Relaxed structures from a DFT study of InCl3 adsorbed on bare TiN(100)

They can include metastable forms and reference structures, such as a clean host or a free molecule. Learned potentials proposed many of the starting structures, and made any amorphous part.

A slab (Cl3InN52Ti52), relaxed in rev-vdW-DF2 with the first 52 atoms held:
108
Lattice="10.7851 0 0 0 10.7851 0 0 0 27.0378" pbc="T T F"
N 0 0 5.007
Ti 2.074 0.415 5.007
N 4.148 0.829 5.007
Ti 6.222 1.245 5.007
N 8.297 1.659 5.007
Ti 10.37 2.074 5.007
N 1.659 2.489 5.007
Ti 3.733 2.904 5.007
N 5.807 3.319 5.007
Ti 7.881 3.733 5.007
N 9.955 4.148 5.007
Ti 1.245 4.563 5.007
N 3.319 4.978 5.007
Ti 5.393 5.393 5.007
N 7.466 5.807 5.007
Ti 9.54 6.222 5.007
N 0.829 6.637 5.007
Ti 2.904 7.052 5.007
N 4.978 7.466 5.007
Ti 7.052 7.881 5.007
N 9.126 8.297 5.007
Ti 0.415 8.711 5.007
N 2.489 9.126 5.007
Ti 4.563 9.54 5.007
N 6.637 9.955 5.007
Ti 8.711 10.37 5.007
Ti 0 0 7.122
N 2.074 0.415 7.122
Ti 4.148 0.829 7.122
N 6.222 1.245 7.122
Ti 8.297 1.659 7.122
N 10.37 2.074 7.122
Ti 1.659 2.489 7.122
N 3.733 2.904 7.122
Ti 5.807 3.319 7.122
N 7.881 3.733 7.122
Ti 9.955 4.148 7.122
N 1.245 4.563 7.122
Ti 3.319 4.978 7.122
N 5.393 5.393 7.122
Ti 7.466 5.807 7.122
N 9.54 6.222 7.122
Ti 0.829 6.637 7.122
N 2.904 7.052 7.122
Ti 4.978 7.466 7.122
N 7.052 7.881 7.122
Ti 9.126 8.297 7.122
N 0.415 8.711 7.122
Ti 2.489 9.126 7.122
N 4.563 9.54 7.122
Ti 6.637 9.955 7.122
N 8.711 10.37 7.122
Ti 2.087 0.441 9.243
Ti 6.196 1.263 9.24
Ti 10.39 2.078 9.231
Ti 7.865 3.729 9.233
Ti 1.254 4.543 9.227
Ti 5.396 5.365 9.226
Ti 9.542 6.223 9.234
Ti 2.903 7.051 9.23
N 4.978 7.464 9.249
Ti 7.053 7.877 9.231
Ti 0.413 8.718 9.23
Ti 4.559 9.562 9.221
Ti 8.706 10.371 9.232
N 0.003 0.004 9.256
N 4.146 0.831 9.28
N 8.294 1.659 9.256
N 1.665 2.49 9.276
Ti 3.736 2.883 9.258
N 5.803 3.315 9.276
N 9.954 4.147 9.254
N 3.321 4.971 9.256
N 7.466 5.804 9.253
N 0.831 6.635 9.251
N 9.126 8.298 9.251
N 2.488 9.132 9.253
N 6.634 9.96 9.253
Ti 10.783 0.005 11.249
Ti 8.291 1.661 11.246
Ti 9.963 4.147 11.246
Ti 7.465 5.802 11.25
Ti 0.831 6.641 11.24
Ti 4.977 7.465 11.234
Ti 9.125 8.297 11.246
Ti 2.49 9.124 11.247
Ti 6.636 9.954 11.247
N 10.353 2.071 11.348
N 7.9 3.737 11.348
N 1.241 4.586 11.335
Ti 3.319 4.98 11.25
N 5.389 5.412 11.332
N 4.569 9.511 11.311
N 2.062 0.403 11.354
Ti 4.15 0.814 11.396
N 6.236 1.238 11.353
Ti 1.658 2.493 11.407
N 3.732 2.905 11.368
Ti 5.808 3.32 11.407
N 9.543 6.224 11.389
N 2.905 7.052 11.389
N 7.05 7.879 11.389
N 0.413 8.712 11.389
N 8.709 10.37 11.389
Cl 4.25 0.318 13.832
Cl 1.483 2.689 13.845
Cl 5.892 3.574 13.844
In 3.82 2.476 15.471

A slab (Cl3InN52Ti52), relaxed in vdW-DF2 with the first 52 atoms held:
108
Lattice="11.0371 0 0 0 11.0371 0 0 0 27.6696" pbc="T T F"
N 0 0 5.124
Ti 2.122 0.424 5.124
N 4.245 0.849 5.124
Ti 6.367 1.274 5.124
N 8.491 1.698 5.124
Ti 10.613 2.122 5.124
N 1.698 2.547 5.124
Ti 3.821 2.972 5.124
N 5.943 3.396 5.124
Ti 8.065 3.821 5.124
N 10.188 4.245 5.124
Ti 1.274 4.67 5.124
N 3.396 5.094 5.124
Ti 5.519 5.519 5.124
N 7.641 5.943 5.124
Ti 9.763 6.367 5.124
N 0.849 6.792 5.124
Ti 2.972 7.217 5.124
N 5.094 7.641 5.124
Ti 7.217 8.065 5.124
N 9.339 8.491 5.124
Ti 0.424 8.915 5.124
N 2.547 9.339 5.124
Ti 4.67 9.763 5.124
N 6.792 10.188 5.124
Ti 8.915 10.613 5.124
Ti 0 0 7.288
N 2.122 0.424 7.288
Ti 4.245 0.849 7.288
N 6.367 1.274 7.288
Ti 8.491 1.698 7.288
N 10.613 2.122 7.288
Ti 1.698 2.547 7.288
N 3.821 2.972 7.288
Ti 5.943 3.396 7.288
N 8.065 3.821 7.288
Ti 10.188 4.245 7.288
N 1.274 4.67 7.288
Ti 3.396 5.094 7.288
N 5.519 5.519 7.288
Ti 7.641 5.943 7.288
N 9.763 6.367 7.288
Ti 0.849 6.792 7.288
N 2.972 7.217 7.288
Ti 5.094 7.641 7.288
N 7.217 8.065 7.288
Ti 9.339 8.491 7.288
N 0.424 8.915 7.288
Ti 2.547 9.339 7.288
N 4.67 9.763 7.288
Ti 6.792 10.188 7.288
N 8.915 10.613 7.288
Ti 1.287 4.64 9.449
Ti 5.524 5.479 9.449
Ti 2.971 7.216 9.446
Ti 7.218 8.059 9.447
Ti 0.423 8.924 9.446
Ti 4.664 9.794 9.444
Ti 8.908 10.614 9.448
N 0.003 0.005 9.482
Ti 2.141 0.461 9.471
N 4.243 0.85 9.505
Ti 6.331 1.3 9.467
N 8.488 1.698 9.482
Ti 10.64 2.127 9.453
N 1.705 2.549 9.502
Ti 3.824 2.944 9.492
N 5.937 3.392 9.502
Ti 8.044 3.814 9.454
N 10.187 4.243 9.479
N 3.399 5.087 9.482
N 7.641 5.939 9.477
Ti 9.766 6.368 9.45
N 0.851 6.79 9.477
N 5.094 7.638 9.474
N 9.339 8.492 9.477
N 2.545 9.345 9.479
N 6.789 10.194 9.479
Ti 11.035 0.005 11.516
Ti 8.486 1.699 11.512
Ti 10.194 4.245 11.511
Ti 3.397 5.101 11.516
Ti 7.64 5.94 11.515
Ti 0.849 6.795 11.506
Ti 5.094 7.641 11.498
Ti 9.34 8.491 11.513
Ti 2.545 9.332 11.513
Ti 6.795 10.184 11.513
N 2.109 0.412 11.612
N 6.384 1.267 11.612
N 10.595 2.119 11.603
N 3.82 2.973 11.631
N 8.085 3.825 11.603
N 1.269 4.694 11.591
N 5.515 5.54 11.588
N 9.766 6.37 11.642
N 2.973 7.217 11.643
N 7.216 8.064 11.642
N 0.422 8.914 11.642
N 4.676 9.729 11.563
N 8.914 10.611 11.643
Ti 4.248 0.827 11.69
Ti 1.696 2.553 11.71
Ti 5.944 3.398 11.71
Cl 4.352 0.311 14.177
Cl 1.502 2.75 14.191
Cl 6.045 3.661 14.19
In 3.915 2.51 15.891
